Relaxed structures from a DFT study of an O vacancy near the interface of Si4O5N2 on Si(001)

They can include metastable forms and reference structures, such as a clean host or a free molecule. Learned potentials proposed many of the starting structures, and made any amorphous part.

A reaction's end (H7N22O53Si154, charge +1), relaxed in r2SCAN:
236
Lattice="11.5491 0 0 0 11.5491 0 -0.5436 -0.5228 28.8671" pbc="T T T"
O 10.91 7.298 0.157
O 3.311 11.326 0.325
O 0.403 11.351 0.296
Si 10.309 11.418 0.496
Si 9.3 3.845 0.567
O 5.156 6.028 0.589
Si 4.953 11.258 0.627
Si 2.192 3.56 0.653
Si 4.577 7.538 0.651
Si 5.194 3.286 0.827
Si 9.47 7.451 1.004
Si 2.277 7.588 1.013
Si 1.852 11.352 1.119
Si 9.567 1.789 1.807
O 5.561 8.074 1.835
Si 5.477 5.239 2.034
Si 1.797 5.526 2.022
Si 9.56 9.582 1.96
Si 5.492 1.461 2.136
Si 1.842 1.827 2.23
Si 9.387 5.517 2.227
Si 5.543 9.665 2.284
Si 1.825 9.423 2.376
Si 7.591 1.72 3.26
Si 11.359 1.857 3.41
Si 7.397 5.602 3.414
Si 11.411 5.559 3.429
Si 7.624 9.652 3.388
Si 3.655 5.56 3.503
Si 11.347 9.454 3.513
Si 3.702 1.724 3.629
Si 3.696 9.566 3.736
Si 7.505 3.647 4.732
Si 7.507 7.608 4.701
Si 7.591 -0.067 4.817
Si 11.366 7.499 4.813
Si 11.373 11.447 4.783
Si 3.708 3.685 4.913
Si 11.388 3.7 4.859
Si 3.707 7.513 4.871
Si 3.65 11.447 5.049
Si 9.416 7.53 6.133
Si 9.487 -0.108 6.19
Si 1.757 3.679 6.238
Si 5.653 3.668 6.213
Si 9.424 3.697 6.16
Si 1.748 7.534 6.188
Si 5.65 7.554 6.181
Si 5.666 11.424 6.219
Si 1.679 11.433 6.255
Si 5.66 5.624 7.547
Si 9.43 5.627 7.535
Si 1.725 9.474 7.539
Si 5.629 9.479 7.549
Si 9.457 9.477 7.505
Si 1.741 1.777 7.618
Si 5.637 1.763 7.593
Si 9.466 1.79 7.569
Si 1.759 5.626 7.577
Si 3.698 1.749 8.931
Si 7.548 1.756 8.941
Si 3.713 5.63 8.915
Si 7.545 5.627 8.943
Si 11.366 5.629 8.92
Si 3.667 9.495 8.877
Si 7.552 9.488 8.904
Si 11.369 9.483 8.9
Si 11.377 1.776 8.957
Si -0.161 -0.166 10.31
Si 3.688 -0.173 10.299
Si 7.541 -0.164 10.316
Si -0.162 3.694 10.289
Si 3.705 3.678 10.267
Si 7.534 3.68 10.27
Si -0.16 7.584 10.265
Si 3.68 7.591 10.256
Si 7.548 7.58 10.271
Si 9.449 3.637 11.61
Si 1.783 3.655 11.631
Si 5.622 3.688 11.637
Si 1.76 7.555 11.648
Si 9.477 7.602 11.62
Si 5.608 7.659 11.609
Si 1.779 -0.178 11.683
Si 5.601 -0.162 11.683
Si 9.468 -0.16 11.681
Si 9.495 5.608 12.829
Si 5.571 5.703 12.856
Si 1.762 1.75 13.049
Si 5.601 1.766 13.033
Si 1.771 5.584 12.958
Si 9.455 1.757 13.052
Si 1.819 9.454 13.076
Si 5.649 9.509 13.126
Si 9.46 9.485 13.07
Si 7.553 5.77 14.06
Si -0.208 5.409 14.238
Si 3.716 5.681 14.297
Si -0.171 1.689 14.425
Si 7.518 1.742 14.415
Si 3.691 1.807 14.42
Si -0.145 9.413 14.389
Si 3.731 9.465 14.519
Si 7.594 9.603 14.545
Si 7.389 3.882 15.344
Si -0.103 7.344 15.502
Si 7.574 7.522 15.645
Si 3.644 3.805 15.714
Si -0.189 -0.252 15.804
Si 3.742 -0.098 15.806
Si -0.244 3.583 15.826
Si 3.762 7.485 15.864
Si 7.624 -0.025 16.073
Si 9.126 3.841 16.827
Si 5.633 4.433 16.808
Si 9.552 6.977 16.799
Si 1.716 6.875 16.893
Si 1.747 0.161 17.004
H 1.718 1.658 17.023
Si 1.735 4.347 17.017
Si 5.786 6.779 16.951
Si 5.572 -0.038 17.31
Si 9.675 -0.069 17.474
N 9.493 5.384 17.566
O 8.312 2.755 17.825
O 1.295 7.889 18.173
O 5.345 10.105 18.198
N 5.631 1.342 18.436
O 6.041 3.951 18.363
H 11.028 7.897 18.351
O 10.204 1.08 18.547
O 2.025 3.652 18.482
O 6.293 6.938 18.511
N 10.038 7.639 18.508
O 9.525 10.173 18.457
Si 6.889 2.59 18.625
Si 9.942 5.922 19.133
Si 1.82 -0.058 19.335
O 3.373 8.656 19.513
Si 9.39 8.968 19.512
Si 4.399 9.928 19.529
N 3.534 -0.115 19.614
Si 1.769 8.388 19.654
Si 4.507 1.32 19.795
N 1.011 1.474 19.92
Si 7.153 7.004 19.879
Si 10.837 1.312 20.042
Si 1.882 3.021 19.971
N 7.802 8.626 19.979
N 1.142 9.989 20.035
O 7.378 2.305 20.13
N 8.555 5.942 20.127
N 3.435 2.525 20.572
O 1.245 7.099 20.579
Si 0.263 5.724 20.696
O 7.512 -0.33 20.77
O 1.135 4.301 20.77
O 10.355 9.044 20.841
O 5.387 9.641 20.778
O 10.586 -0.003 20.941
O 10.111 2.502 20.88
H 6.169 6.76 20.929
Si 6.985 9.712 21.042
Si 7.014 1.158 21.239
Si -0.094 10.216 21.221
N 5.33 1.149 21.345
Si 8.976 5.63 21.773
N 10.705 5.857 22.032
H 2.857 0.525 22.092
Si 3.841 1.611 22.081
O 8.571 4.131 22.218
Si 9.221 2.652 22.263
O 7.984 1.605 22.452
O 8.039 6.677 22.557
O 7.308 9.248 22.566
O 0.581 10.391 22.679
Si 7.198 7.816 23.328
O 5.61 7.447 23.365
O 10.158 2.446 23.55
O 3.928 2.056 23.645
H 1.241 4.724 23.744
Si 10.955 6.165 23.725
O 10.8 7.754 24.055
Si 1.019 10.906 24.188
H 7.061 4.381 24.341
N 0.853 5.466 24.31
O 3.211 8.105 24.341
O 2.526 -0.062 24.388
O 9.624 5.546 24.44
O 0.057 0.574 24.617
Si 4.689 7.525 24.698
Si 3.586 1.055 24.929
Si 10.482 1.681 24.939
N 7.821 7.759 24.918
N 0.869 9.496 25.134
N 7.094 4.963 25.165
Si 8.369 6.093 25.321
Si 10.896 8.764 25.337
O 4.927 0.296 25.42
O 4.588 6.038 25.375
O 9.78 9.925 25.412
O 9.208 0.931 25.597
Si 2.187 8.513 25.555
N 5.368 8.633 25.823
O 11 2.805 25.963
Si 1.344 5.556 25.97
Si 7.05 8.844 26.041
N 7.27 10.564 26.022
O 3.026 1.964 26.14
Si 5.721 5.154 26.17
O 1.8 7.085 26.218
Si 8.899 11.024 26.239
O 2.473 4.479 26.395
Si 5.936 -0.065 26.659
O 10.868 7.918 26.707
O 2.95 9.392 26.662
N 5.093 3.681 26.796
N 8.862 6.162 26.941
Si 3.399 3.299 27.022
N -0.004 5.262 27.004
Si 4.447 9.116 27.178
O 6.499 1.312 27.305
Si -0.399 3.622 27.345
O 6.286 6.049 27.413
Si 10.451 6.517 27.422
O 7.452 8.39 27.553
O 9.235 11.012 27.828
Si 6.078 2.764 27.933
N 5.099 10.553 27.88
Si 7.62 6.803 27.951
O 0.721 2.838 28.195
O 4.373 7.9 28.222
O 9.881 3.593 28.309
O 7.426 3.465 28.487
H 1.209 7.308 28.527
N 3.188 2.994 28.733

A reaction's end (H7N22O53Si154, charge +1), relaxed in r2SCAN:
236
Lattice="11.5491 0 0 0 11.5491 0 -0.5436 -0.5228 28.8671" pbc="T T T"
O 10.908 7.294 0.166
O 3.305 11.325 0.323
O 0.398 11.351 0.296
Si 10.305 11.419 0.501
Si 9.292 3.842 0.565
O 5.153 6.024 0.589
Si 4.946 11.256 0.63
Si 2.187 3.557 0.66
Si 4.574 7.535 0.654
Si 5.184 3.283 0.828
Si 9.467 7.449 1.013
Si 2.274 7.584 1.012
Si 1.847 11.35 1.12
Si 9.562 1.789 1.81
O 5.561 8.072 1.835
Si 5.472 5.235 2.035
Si 1.793 5.524 2.024
Si 9.555 9.582 1.963
Si 5.486 1.458 2.137
Si 1.838 1.824 2.235
Si 9.384 5.511 2.228
Si 5.539 9.663 2.285
Si 1.82 9.42 2.374
Si 7.587 1.718 3.262
Si 11.354 1.857 3.412
Si 7.393 5.599 3.414
Si 11.407 5.556 3.43
Si 7.62 9.651 3.39
Si 3.652 5.558 3.504
Si 11.343 9.452 3.513
Si 3.699 1.722 3.631
Si 3.692 9.563 3.735
Si 7.502 3.646 4.733
Si 7.504 7.605 4.701
Si 7.588 -0.068 4.817
Si 11.361 7.496 4.812
Si 11.369 11.445 4.782
Si 3.705 3.684 4.914
Si 11.385 3.699 4.86
Si 3.704 7.511 4.871
Si 3.647 11.443 5.049
Si 9.413 7.528 6.133
Si 9.484 -0.11 6.191
Si 1.754 3.678 6.237
Si 5.651 3.668 6.213
Si 9.421 3.696 6.161
Si 1.743 7.531 6.185
Si 5.647 7.551 6.18
Si 5.664 11.422 6.219
Si 1.674 11.432 6.253
Si 5.658 5.623 7.548
Si 9.428 5.626 7.537
Si 1.72 9.472 7.534
Si 5.627 9.477 7.547
Si 9.453 9.474 7.506
Si 1.736 1.776 7.613
Si 5.636 1.763 7.591
Si 9.464 1.789 7.569
Si 1.755 5.625 7.576
Si 3.694 1.749 8.923
Si 7.547 1.755 8.941
Si 3.71 5.629 8.913
Si 7.543 5.626 8.945
Si 11.364 5.628 8.921
Si 3.662 9.492 8.869
Si 7.548 9.485 8.904
Si 11.367 9.481 8.899
Si 11.375 1.775 8.956
Si -0.161 -0.166 10.308
Si 3.681 -0.174 10.285
Si 7.538 -0.166 10.315
Si -0.162 3.693 10.289
Si 3.701 3.675 10.26
Si 7.534 3.679 10.271
Si -0.161 7.583 10.267
Si 3.676 7.592 10.251
Si 7.544 7.579 10.274
Si 9.45 3.639 11.611
Si 1.784 3.654 11.63
Si 5.615 3.684 11.63
Si 1.761 7.556 11.649
Si 9.475 7.605 11.621
Si 5.599 7.657 11.608
Si 1.781 -0.176 11.678
Si 5.589 -0.167 11.668
Si 9.468 -0.161 11.677
Si 9.494 5.611 12.831
Si 5.558 5.695 12.85
Si 1.764 1.749 13.049
Si 5.586 1.757 13.018
Si 9.454 1.755 13.048
Si 1.773 5.584 12.956
Si 1.822 9.459 13.072
Si 5.64 9.512 13.117
Si 9.462 9.489 13.071
Si 7.54 5.771 14.046
Si -0.203 5.432 14.237
Si 3.711 5.672 14.305
Si -0.17 1.69 14.422
Si 7.501 1.724 14.39
Si 3.691 1.805 14.427
Si -0.136 9.423 14.388
Si 3.73 9.461 14.521
Si 7.583 9.607 14.53
Si 7.354 3.863 15.3
Si -0.073 7.363 15.509
Si 7.582 7.527 15.617
Si 3.639 3.799 15.735
Si -0.181 -0.244 15.809
Si 3.747 -0.102 15.814
Si -0.243 3.593 15.807
Si 3.767 7.478 15.866
Si 7.627 -0.023 16.062
Si 9.102 3.817 16.753
Si 5.64 4.443 16.805
Si 9.573 7.07 16.782
Si 5.801 6.793 16.947
Si 1.724 6.869 16.912
Si 1.754 0.175 17.012
H 1.74 1.674 17.039
Si 1.72 4.359 17.024
Si 5.583 -0.04 17.315
Si 9.675 -0.06 17.473
N 9.399 5.382 17.455
O 8.319 2.752 17.8
O 1.357 7.802 18.234
O 5.361 10.115 18.223
N 5.645 1.349 18.435
O 6.059 3.959 18.357
O 10.222 1.095 18.541
O 1.941 3.72 18.536
O 6.281 6.965 18.52
N 9.804 7.612 18.463
O 9.479 10.204 18.461
Si 6.905 2.595 18.614
Si 9.596 6.024 18.974
Si 1.834 -0.052 19.343
Si 9.383 8.938 19.454
N 3.547 -0.098 19.622
H 11.068 5.546 19.576
O 3.396 8.675 19.557
Si 4.418 9.948 19.557
Si 1.79 8.399 19.662
Si 4.527 1.331 19.792
N 1.022 1.484 19.941
Si 7.091 7.068 19.912
Si 10.844 1.315 20.038
Si 1.9 3.018 19.995
N 7.793 8.649 20.037
N 1.158 9.995 20.037
O 7.402 2.318 20.121
N 8.443 5.887 20.162
N 3.457 2.539 20.567
O 1.309 7.115 20.67
O 7.534 -0.306 20.799
O 10.364 9.028 20.792
O 5.396 9.688 20.819
O 10.588 -0.001 20.932
O 10.131 2.513 20.886
O 1.218 4.303 20.895
Si 0.445 5.744 20.916
H 6.102 6.825 20.958
Si 6.999 9.743 21.084
Si 7.031 1.182 21.241
Si -0.108 10.203 21.196
N 5.349 1.175 21.345
Si 8.964 5.633 21.781
N 10.707 5.876 22.035
H 2.876 0.537 22.083
Si 3.86 1.621 22.08
O 8.6 4.139 22.248
Si 9.242 2.656 22.27
O 7.993 1.63 22.461
O 8.062 6.71 22.558
O 7.306 9.282 22.616
O 0.559 10.376 22.667
Si 7.206 7.834 23.343
O 5.623 7.442 23.373
O 3.936 2.059 23.647
O 10.182 2.452 23.555
Si 10.935 6.171 23.75
H 1.002 4.534 23.87
O 10.806 7.753 24.075
Si 1.014 10.9 24.168
N 0.835 5.439 24.296
O 3.218 8.112 24.332
O 2.522 -0.063 24.368
H 7.061 4.366 24.359
O 9.602 5.543 24.439
O 0.057 0.567 24.612
Si 4.692 7.527 24.699
Si 3.581 1.05 24.923
Si 10.491 1.677 24.944
N 7.824 7.76 24.933
N 0.87 9.499 25.128
N 7.083 4.965 25.172
Si 8.356 6.094 25.335
O 4.918 0.287 25.419
O 4.58 6.043 25.382
Si 10.899 8.771 25.354
O 9.78 9.928 25.423
Si 2.188 8.515 25.541
O 9.211 0.935 25.599
N 5.368 8.634 25.828
O 11.018 2.804 25.961
Si 1.333 5.547 25.965
N 7.268 10.566 26.028
O 3.018 1.958 26.135
Si 7.048 8.846 26.053
Si 5.71 5.156 26.177
O 1.781 7.079 26.175
Si 8.896 11.029 26.245
O 2.46 4.47 26.387
Si 5.927 -0.067 26.661
O 10.869 7.921 26.721
O 2.945 9.378 26.663
N 5.082 3.682 26.797
N 8.86 6.163 26.948
Si 3.39 3.292 27.02
N -0.008 5.26 27.01
Si 4.443 9.112 27.182
O 6.488 1.313 27.302
Si -0.403 3.617 27.35
O 6.284 6.05 27.416
Si 10.45 6.517 27.432
O 7.448 8.391 27.565
O 9.23 11.019 27.833
Si 6.067 2.763 27.935
N 5.092 10.551 27.881
Si 7.617 6.803 27.962
O 0.71 2.833 28.206
O 4.369 7.893 28.222
O 9.864 3.582 28.294
O 7.414 3.465 28.491
H 1.216 7.299 28.52
N 3.179 2.99 28.731

A reaction's end (H7N22O53Si154, charge +1), relaxed in r2SCAN:
236
Lattice="11.5491 0 0 0 11.5491 0 -0.5436 -0.5228 28.8671" pbc="T T T"
O 10.898 7.297 0.15
O 0.4 11.347 0.294
O 3.302 11.319 0.325
Si 10.306 11.409 0.495
Si 9.285 3.832 0.554
O 5.139 6.022 0.586
Si 4.944 11.255 0.632
Si 2.175 3.554 0.673
Si 4.564 7.534 0.653
Si 5.169 3.276 0.831
Si 9.463 7.448 1.011
Si 2.267 7.581 1.02
Si 1.846 11.347 1.123
Si 9.562 1.782 1.804
O 5.565 8.071 1.823
Si 5.468 5.232 2.03
Si 1.794 5.522 2.034
Si 9.559 9.578 1.965
Si 5.485 1.455 2.14
Si 1.838 1.818 2.243
Si 9.393 5.505 2.218
Si 5.543 9.659 2.282
Si 1.821 9.419 2.381
Si 7.589 1.714 3.261
Si 11.353 1.851 3.413
Si 7.399 5.592 3.404
Si 11.409 5.552 3.434
Si 7.623 9.646 3.39
Si 3.657 5.556 3.509
Si 11.346 9.45 3.519
Si 3.7 1.718 3.637
Si 3.698 9.56 3.735
Si 7.509 3.643 4.731
Si 7.512 7.598 4.696
Si 7.594 -0.072 4.818
Si 11.368 7.493 4.816
Si 11.373 11.442 4.788
Si 3.712 3.681 4.918
Si 11.389 3.694 4.863
Si 3.711 7.509 4.873
Si 3.654 11.439 5.054
Si 9.419 7.526 6.134
Si 9.489 -0.112 6.194
Si 1.761 3.675 6.24
Si 5.659 3.665 6.216
Si 9.426 3.694 6.164
Si 1.752 7.53 6.189
Si 5.657 7.548 6.179
Si 5.672 11.42 6.223
Si 1.683 11.429 6.257
Si 5.669 5.621 7.549
Si 9.438 5.625 7.538
Si 1.732 9.47 7.54
Si 5.64 9.473 7.549
Si 9.464 9.472 7.507
Si 1.749 1.774 7.619
Si 5.647 1.761 7.596
Si 9.473 1.787 7.572
Si 1.766 5.623 7.578
Si 3.708 1.747 8.931
Si 7.558 1.755 8.947
Si 3.722 5.629 8.916
Si 7.555 5.627 8.945
Si 11.375 5.629 8.922
Si 3.678 9.491 8.875
Si 7.561 9.483 8.907
Si 11.378 9.48 8.902
Si -0.163 1.774 8.959
Si -0.147 -0.168 10.311
Si 3.703 -0.176 10.296
Si 7.555 -0.169 10.318
Si -0.148 3.695 10.289
Si 3.717 3.678 10.267
Si 7.549 3.682 10.274
Si -0.147 7.583 10.271
Si 3.692 7.59 10.258
Si 7.56 7.578 10.277
Si 9.467 3.645 11.612
Si 1.797 3.659 11.631
Si 5.635 3.691 11.636
Si 9.491 7.604 11.626
Si 5.62 7.657 11.613
Si 1.796 -0.18 11.68
Si 5.615 -0.168 11.682
Si 9.484 -0.164 11.682
Si 1.776 7.556 11.653
Si 9.515 5.613 12.839
Si 5.587 5.701 12.863
Si 1.783 1.749 13.042
Si 5.622 1.766 13.022
Si 9.473 1.759 13.043
Si 1.786 5.585 12.963
Si 1.836 9.457 13.079
Si 5.667 9.506 13.13
Si 9.479 9.486 13.079
Si 7.569 5.779 14.064
Si -0.185 5.436 14.251
Si 3.73 5.681 14.305
Si -0.152 1.689 14.411
Si 7.537 1.749 14.404
Si 3.717 1.811 14.409
Si -0.12 9.411 14.399
Si 3.748 9.459 14.523
Si 7.61 9.595 14.551
Si 7.413 3.884 15.34
Si -0.076 7.36 15.541
Si 3.678 3.798 15.718
Si 7.632 7.516 15.656
Si -0.177 -0.243 15.801
Si 3.774 -0.091 15.795
Si -0.223 3.581 15.805
Si 3.777 7.482 15.878
Si 7.65 -0.012 16.058
Si 9.157 3.841 16.815
Si 5.666 4.449 16.811
Si 1.738 6.829 16.91
Si 5.818 6.799 16.941
Si 9.607 7.027 16.874
Si 1.772 0.192 16.971
H 1.75 1.69 16.998
Si 1.754 4.335 16.991
Si 5.606 -0.002 17.299
Si 9.684 -0.07 17.475
N 9.529 5.363 17.553
O 8.342 2.761 17.825
O 5.396 10.152 18.206
O 1.36 7.651 18.319
N 5.655 1.378 18.432
O 6.078 3.978 18.372
O 2.01 3.698 18.498
O 6.281 6.977 18.514
N 9.887 7.599 18.518
O 9.502 10.192 18.461
O 10.214 1.086 18.551
Si 6.924 2.614 18.628
Si 9.826 5.988 19.106
Si 1.842 -0.013 19.295
O 3.405 8.729 19.482
Si 9.411 8.924 19.458
Si 4.444 9.991 19.525
N 3.554 -0.068 19.598
Si 1.81 8.481 19.6
Si 4.53 1.362 19.783
N 1.014 1.488 19.909
Si 7.138 7.046 19.882
Si 10.837 1.325 20.041
Si 1.892 3.011 19.956
N 7.815 8.643 20.023
N 1.15 10.036 19.982
O 7.405 2.313 20.136
N 8.477 5.892 20.151
N 3.441 2.55 20.57
Si 0.08 5.53 20.695
O 7.523 -0.318 20.789
O 1.109 4.26 20.807
O 1.336 7.227 20.763
O 10.383 9.043 20.807
O 5.394 9.684 20.795
O 10.12 2.519 20.895
H 6.142 6.818 20.93
O 10.601 0.021 20.961
Si 7.001 9.723 21.063
Si 7.024 1.167 21.24
Si -0.097 10.223 21.18
N 5.34 1.183 21.339
H 1.616 7.372 21.682
Si 8.889 5.601 21.781
H 2.865 0.529 22.071
Si 3.845 1.618 22.073
N 10.642 5.8 22.059
Si 9.214 2.643 22.275
O 8.527 4.106 22.257
O 7.99 1.589 22.467
O 8.006 6.666 22.589
O 7.286 9.258 22.599
O 0.62 10.342 22.633
Si 7.169 7.82 23.343
O 5.582 7.442 23.372
O 3.913 2.05 23.642
O 10.16 2.46 23.56
H 1.06 4.569 23.829
Si 10.904 6.125 23.752
O 10.787 7.724 24.036
Si 1.015 10.881 24.15
N 0.828 5.439 24.295
O 3.184 8.092 24.326
O 2.515 -0.078 24.375
H 7.031 4.36 24.364
O 9.584 5.521 24.476
O 0.035 0.541 24.552
Si 4.666 7.52 24.706
Si 3.571 1.044 24.922
Si 10.488 1.66 24.93
N 7.791 7.751 24.934
N 0.846 9.476 25.105
N 7.054 4.957 25.177
Si 8.325 6.085 25.342
Si 10.872 8.745 25.318
O 4.913 0.289 25.415
O 4.554 6.039 25.39
O 9.759 9.907 25.397
Si 2.16 8.5 25.547
O 9.215 0.918 25.598
N 5.34 8.637 25.824
O 11.05 2.765 25.954
Si 1.314 5.535 25.968
N 7.256 10.56 26.026
O 3.004 1.948 26.136
Si 7.023 8.841 26.053
Si 5.686 5.151 26.185
O 1.768 7.066 26.19
Si 8.89 11.01 26.237
O 2.441 4.457 26.391
Si 5.92 -0.067 26.659
O 10.846 7.892 26.682
O 2.919 9.378 26.655
N 5.063 3.674 26.802
Si 3.373 3.281 27.025
N -0.035 5.241 27
N 8.828 6.157 26.956
Si 4.418 9.117 27.181
O 6.483 1.312 27.301
Si -0.416 3.594 27.34
O 6.258 6.049 27.421
Si 10.425 6.501 27.419
O 7.418 8.387 27.567
O 9.236 10.989 27.822
Si 6.051 2.757 27.94
N 5.076 10.553 27.875
Si 7.591 6.801 27.971
O 0.685 2.833 28.229
O 9.823 3.543 28.242
O 4.343 7.897 28.219
O 7.386 3.467 28.512
H 1.202 7.292 28.529
N 3.162 2.98 28.735

A reaction's end (H7N22O53Si154, charge +1), relaxed in HSE06:
236
Lattice="11.5491 0 0 0 11.5491 0 -0.5436 -0.5228 28.8671" pbc="T T T"
O 10.912 7.282 0.163
O 3.3 11.318 0.342
O 0.393 11.352 0.322
Si 10.302 11.417 0.523
Si 9.294 3.829 0.571
O 5.153 6.031 0.61
Si 4.939 11.252 0.637
Si 2.188 3.562 0.669
Si 4.575 7.538 0.679
Si 5.171 3.29 0.834
Si 9.474 7.444 1.009
Si 2.276 7.58 1.04
Si 1.844 11.349 1.136
Si 9.566 1.787 1.829
O 5.561 8.075 1.856
Si 5.468 5.237 2.049
Si 1.799 5.521 2.047
Si 9.559 9.575 1.974
Si 5.481 1.461 2.139
Si 1.843 1.826 2.244
Si 9.386 5.508 2.228
Si 5.537 9.665 2.299
Si 1.819 9.421 2.392
Si 7.584 1.717 3.267
Si 11.359 1.857 3.423
Si 7.396 5.595 3.42
Si 11.406 5.553 3.439
Si 7.622 9.649 3.397
Si 3.653 5.56 3.522
Si 11.342 9.45 3.528
Si 3.701 1.722 3.641
Si 3.692 9.565 3.748
Si 7.503 3.643 4.739
Si 7.506 7.603 4.705
Si 7.589 -0.068 4.822
Si 11.362 7.492 4.821
Si 11.37 11.446 4.79
Si 3.708 3.683 4.924
Si 11.385 3.699 4.87
Si 3.704 7.513 4.882
Si 3.648 11.446 5.06
Si 9.412 7.527 6.139
Si 9.484 -0.108 6.195
Si 1.756 3.679 6.243
Si 5.654 3.667 6.221
Si 9.42 3.695 6.167
Si 1.743 7.53 6.192
Si 5.65 7.551 6.186
Si 5.667 11.422 6.224
Si 1.674 11.432 6.259
Si 9.428 5.625 7.541
Si 1.721 9.472 7.538
Si 9.454 9.475 7.508
Si 1.737 1.776 7.618
Si 5.638 1.762 7.596
Si 9.465 1.789 7.573
Si 1.756 5.625 7.581
Si 5.659 5.623 7.552
Si 5.63 9.477 7.55
Si 3.695 1.748 8.924
Si 7.549 1.754 8.944
Si 3.711 5.63 8.915
Si 7.544 5.627 8.947
Si 11.364 5.629 8.923
Si 3.663 9.492 8.87
Si 7.55 9.486 8.906
Si 11.367 9.483 8.9
Si 11.376 1.775 8.958
Si -0.16 -0.166 10.309
Si 3.683 -0.174 10.286
Si 7.54 -0.166 10.316
Si -0.161 3.694 10.289
Si 3.702 3.675 10.259
Si 7.535 3.679 10.27
Si -0.16 7.585 10.266
Si 3.676 7.593 10.251
Si 7.545 7.581 10.274
Si 9.451 3.64 11.608
Si 1.786 3.656 11.627
Si 5.617 3.682 11.626
Si 1.761 7.559 11.646
Si 9.477 7.608 11.619
Si 5.6 7.659 11.605
Si 1.782 -0.176 11.677
Si 5.591 -0.167 11.667
Si 9.47 -0.16 11.677
Si 9.497 5.614 12.824
Si 5.56 5.694 12.84
Si 1.765 1.751 13.044
Si 5.588 1.758 13.013
Si 9.455 1.758 13.044
Si 1.774 5.586 12.951
Si 1.822 9.46 13.07
Si 5.643 9.512 13.115
Si 9.463 9.49 13.07
Si 7.541 5.773 14.032
Si -0.201 5.436 14.23
Si 3.716 5.672 14.294
Si -0.169 1.696 14.415
Si 7.503 1.726 14.384
Si 3.692 1.806 14.419
Si -0.135 9.425 14.386
Si 3.732 9.459 14.516
Si 7.584 9.609 14.527
Si 7.359 3.868 15.289
Si -0.069 7.364 15.505
Si 7.587 7.521 15.604
Si 3.642 3.801 15.721
Si -0.183 -0.236 15.801
Si 3.744 -0.101 15.804
Si -0.243 3.601 15.796
Si 3.776 7.473 15.854
Si 7.623 -0.019 16.056
Si 9.103 3.825 16.747
Si 5.642 4.445 16.789
Si 9.575 7.063 16.775
Si 5.811 6.791 16.939
Si 1.735 6.865 16.897
Si 1.752 0.192 16.998
H 1.738 1.692 17.007
Si 1.725 4.36 17.008
Si 5.574 -0.032 17.308
Si 9.673 -0.054 17.465
N 9.411 5.383 17.459
O 8.309 2.753 17.778
O 1.383 7.791 18.225
O 5.353 10.128 18.216
O 6.053 3.955 18.337
N 5.636 1.356 18.423
O 9.475 10.206 18.442
O 10.218 1.093 18.54
O 1.94 3.724 18.52
O 6.297 6.967 18.508
N 9.794 7.619 18.451
Si 6.899 2.595 18.597
Si 9.594 6.036 18.973
Si 1.834 -0.042 19.329
Si 9.383 8.947 19.441
N 3.545 -0.087 19.611
H 11.062 5.563 19.575
Si 1.8 8.402 19.649
O 3.402 8.685 19.556
Si 4.417 9.961 19.551
Si 4.522 1.341 19.781
N 1.021 1.492 19.924
Si 7.098 7.081 19.905
Si 10.846 1.312 20.034
Si 1.896 3.027 19.979
N 7.797 8.663 20.032
N 1.166 9.998 20.019
O 7.4 2.312 20.1
N 8.447 5.904 20.164
N 3.449 2.544 20.556
O 1.309 7.123 20.659
O 7.53 -0.3 20.815
O 10.374 9.034 20.768
O 5.397 9.702 20.808
O 10.606 -0.005 20.923
O 10.133 2.495 20.896
O 1.21 4.317 20.871
Si 0.444 5.758 20.91
H 6.102 6.846 20.948
Si 6.996 9.748 21.083
Si 7.025 1.192 21.229
Si -0.094 10.201 21.182
N 5.343 1.19 21.327
Si 8.967 5.643 21.782
N 10.711 5.894 22.034
H 2.874 0.538 22.07
Si 3.854 1.625 22.067
O 8.62 4.143 22.234
Si 9.24 2.654 22.272
O 7.975 1.651 22.451
O 8.05 6.708 22.556
O 7.292 9.274 22.61
O 0.57 10.366 22.655
Si 7.193 7.831 23.341
O 5.613 7.44 23.377
O 3.939 2.05 23.635
O 10.158 2.437 23.568
Si 10.931 6.178 23.751
H 1.004 4.543 23.858
O 10.802 7.754 24.09
Si 1.012 10.894 24.157
N 0.826 5.438 24.297
O 3.219 8.099 24.341
O 2.51 -0.051 24.359
H 7.064 4.363 24.368
O 9.592 5.553 24.424
O 0.041 0.548 24.597
Si 4.693 7.52 24.709
Si 3.581 1.049 24.915
N 7.809 7.76 24.931
Si 10.483 1.659 24.95
N 0.874 9.493 25.123
N 7.087 4.964 25.177
Si 8.352 6.1 25.329
O 4.907 0.273 25.418
O 4.592 6.039 25.39
Si 10.904 8.767 25.369
Si 2.186 8.502 25.544
O 9.778 9.912 25.461
O 9.214 0.916 25.618
N 5.362 8.628 25.839
O 11.021 2.776 25.972
Si 1.327 5.537 25.963
N 7.262 10.561 26.043
O 3.034 1.964 26.126
Si 7.04 8.843 26.057
Si 5.72 5.154 26.186
O 1.776 7.068 26.174
Si 8.891 11.017 26.272
O 2.456 4.463 26.382
Si 5.912 -0.075 26.664
O 10.89 7.912 26.73
O 2.939 9.357 26.672
N 5.085 3.685 26.807
N 8.867 6.173 26.939
Si 3.392 3.294 27.019
N -0.015 5.245 27.005
Si 4.436 9.103 27.195
O 6.459 1.307 27.305
Si -0.411 3.605 27.353
O 6.297 6.041 27.425
Si 10.455 6.51 27.431
O 7.447 8.385 27.563
Si 6.057 2.756 27.945
N 5.079 10.545 27.887
O 9.221 11.014 27.859
Si 7.627 6.802 27.957
O 0.695 2.841 28.23
O 4.366 7.898 28.247
O 9.848 3.57 28.284
O 7.406 3.433 28.516
H 1.22 7.28 28.545
N 3.172 2.996 28.73
